Relaxed crystal structures

SrInGaP2 (P63mc), relaxed in r2SCAN:
{"group": "P6_3mc", "cell": {"a": 4.016, "c": 17.454}, "sites": [["Sr", "2a", 0, 0, 0], ["P", "2b", "1/3", "2/3", 0.117], ["Ga", "2b", "2/3", "1/3", 0.1698], ["In", "2b", "2/3", "1/3", 0.3201], ["P", "2b", "1/3", "2/3", 0.3878]]}

BaSrIn4P4 (P-3m1), relaxed in r2SCAN:
{"group": "P-3m1", "cell": {"a": 4.16, "c": 18.188}, "sites": [["Sr", "1a", 0, 0, 0], ["Ba", "1b", 0, 0, 0.5], ["P", "2d", "1/3", "2/3", 0.1069], ["In", "2d", "2/3", "1/3", 0.1686], ["In", "2d", "2/3", "1/3", 0.3222], ["P", "2d", "1/3", "2/3", 0.3829]]}

SrIn2P2 (R-3m), relaxed in r2SCAN:
{"group": "R-3m", "cell": {"a": 4.129, "c": 26.868}, "sites": [["Sr", "3a", 0, 0, 0], ["In", "6c", 0, 0, 0.4481], ["P", "6c", 0, 0, 0.2607]]}

BaSrIn4P4 (P-3m1), relaxed in PBE:
{"group": "P-3m1", "cell": {"a": 4.192, "c": 18.245}, "sites": [["Sr", "1a", 0, 0, 0], ["Ba", "1b", 0, 0, 0.5], ["P", "2d", "1/3", "2/3", 0.1061], ["In", "2d", "2/3", "1/3", 0.1683], ["In", "2d", "2/3", "1/3", 0.323], ["P", "2d", "1/3", "2/3", 0.3842]]}
